Relaxed structures: PtCuTe4

One point defect at a time was put into PtCuTe4: Cu vacancy; Te vacancy (next to 1 Cu and 2 Pt). The perfect cell has 48 atoms. Its lattice was held, and the atoms relaxed.

A neutral Cu vacancy in PtCuTe4 (P2/m), 48-atom cell, relaxed in r2SCAN:
{"group": "C2/m", "cell": {"a": 14.221, "b": 15.983, "c": 12.694, "beta": 123.16}, "sites": [["Cu", "2b", 0, 0.5, 0], ["Cu", "4f", 0.25, 0.25, 0.5], ["Cu", "4g", 0, 0.2547, 0], ["Cu", "4i", 0.2488, 0, 0.4947], ["Pt", "4h", 0, 0.1259, 0.5], ["Pt", "4h", 0, 0.3756, 0.5], ["Pt", "8j", 0.2444, 0.1247, 0.9953], ["Te", "4i", 0.106, 0, 0.8477], ["Te", "4i", 0.1149, 0.5, 0.8622], ["Te", "4i", 0.1407, 0, 0.6407], ["Te", "4i", 0.1422, 0.5, 0.6421], ["Te", "8j", 0.1085, 0.1259, 0.3799], ["Te", "8j", 0.1099, 0.253, 0.8576], ["Te", "8j", 0.1104, 0.3755, 0.3816], ["Te", "8j", 0.1251, 0.1226, 0.1039], ["Te", "8j", 0.142, 0.3761, 0.1197], ["Te", "8j", 0.1423, 0.2515, 0.6411]]}

A neutral Cu vacancy in PtCuTe4 (P2/m), 48-atom cell, relaxed in PBEsol:
{"group": "C2/m", "cell": {"a": 13.834, "b": 15.998, "c": 12.326, "beta": 123.87}, "sites": [["Cu", "2b", 0, 0.5, 0], ["Cu", "4f", 0.25, 0.25, 0.5], ["Cu", "4g", 0, 0.2501, 0], ["Cu", "4i", 0.2462, 0, 0.4967], ["Pt", "4h", 0, 0.124, 0.5], ["Pt", "4h", 0, 0.3737, 0.5], ["Pt", "8j", 0.2497, 0.3751, 0.9987], ["Te", "4i", 0.0039, 0.5, 0.356], ["Te", "4i", 0.0091, 0, 0.3575], ["Te", "4i", 0.2382, 0.5, 0.1392], ["Te", "4i", 0.2496, 0, 0.1456], ["Te", "8j", 0.0091, 0.2481, 0.3577], ["Te", "8j", 0.0185, 0.3745, 0.8721], ["Te", "8j", 0.0186, 0.1245, 0.8743], ["Te", "8j", 0.2303, 0.374, 0.625], ["Te", "8j", 0.2313, 0.1241, 0.6288], ["Te", "8j", 0.2406, 0.2505, 0.1404]]}

A neutral Te vacancy (next to 1 Cu and 2 Pt) in PtCuTe4 (P2/m), 48-atom cell, relaxed in r2SCAN:
47
Lattice="0.0187 7.9913 7.1103 0.0187 -7.9913 7.1103 10.6457 0 7.2491" pbc="T T T"
Te 4.052 -1.957 5.967
Te 4.052 1.957 5.967
Cu 0.023 -4.006 7.127
Cu 0.023 4.006 7.127
Cu 5.334 -3.955 7.16
Cu 5.321 0 7.159
Cu 5.334 3.955 7.16
Te 1.261 -6.029 8.322
Te 1.293 -2.009 8.255
Te 6.551 -1.98 8.346
Te 1.293 2.009 8.255
Te 6.551 1.98 8.346
Te 1.261 6.029 8.322
Te 3.834 -3.982 9.723
Te 3.834 3.982 9.723
Te 3.842 0 9.757
Te 9.185 0 9.888
Pt 5.359 -5.977 10.721
Pt 5.359 5.977 10.721
Pt 5.357 -1.994 10.765
Pt 10.605 -2.033 10.767
Pt 5.357 1.994 10.765
Pt 10.605 2.033 10.767
Te 1.5 -4.05 11.616
Te 1.524 0 11.649
Te 1.5 4.05 11.616
Te 6.833 -3.989 11.806
Te 6.873 0 11.793
Te 6.833 3.989 11.806
Te 9.503 -1.981 13.142
Te 9.503 1.981 13.142
Te 9.431 -5.983 13.189
Te 4.141 -2.002 13.173
Te 4.141 2.002 13.173
Te 9.431 5.983 13.189
Cu 0.058 0 14.191
Cu 5.263 0 14.435
Cu 10.633 0 14.406
Te 6.721 -2.114 15.511
Te 6.721 2.114 15.511
Te 3.916 0 16.744
Te 9.036 -3.869 16.765
Te 9.036 3.869 16.765
Te 9.166 0 16.899
Pt 10.654 -2.008 17.875
Pt 10.654 2.008 17.875
Te 6.848 0 18.849

A neutral Te vacancy (next to 1 Cu and 2 Pt) in PtCuTe4 (P2/m), 48-atom cell, relaxed in PBEsol:
47
Lattice="-0.0522 7.9989 6.917 -0.0522 -7.9989 6.917 10.1818 0 6.9471" pbc="T T T"
Te 1.388 -3.956 4.526
Te 1.388 3.956 4.526
Te 6.486 0 4.598
Te 3.756 -1.982 5.773
Te 3.756 1.982 5.773
Cu -0.043 -3.992 6.917
Cu 5.044 -3.974 6.924
Cu 5.054 0 6.944
Cu -0.043 3.992 6.917
Cu 5.044 3.974 6.924
Te 1.251 -1.982 8.05
Te 1.251 1.982 8.05
Te 1.249 -5.998 8.094
Te 6.343 -1.998 8.087
Te 6.343 1.998 8.087
Te 1.249 5.998 8.094
Te 3.602 -4.004 9.297
Te 3.615 0 9.283
Te 8.797 0 9.346
Te 3.602 4.004 9.297
Pt 5.049 -5.986 10.391
Pt 5.042 -2.001 10.403
Pt 10.131 -2.031 10.367
Pt 5.042 2.001 10.403
Pt 10.131 2.031 10.367
Pt 5.049 5.986 10.391
Te 6.458 -3.997 11.52
Te 1.336 0 11.496
Te 6.465 0 11.54
Te 6.458 3.997 11.52
Te 8.846 -5.978 12.718
Te 3.717 -2.001 12.706
Te 8.923 -1.948 12.673
Te 8.923 1.948 12.673
Te 3.717 2.001 12.706
Te 8.846 5.978 12.718
Cu -0.097 0 13.831
Cu 4.997 0 13.872
Cu 10.061 0 13.946
Te 6.372 -2.08 15.03
Te 6.372 2.08 15.03
Te 8.601 -3.928 16.136
Te 3.627 0 16.138
Te 8.601 3.928 16.136
Te 8.648 0 16.274
Pt 10.094 -2.006 17.31
Pt 10.094 2.006 17.31
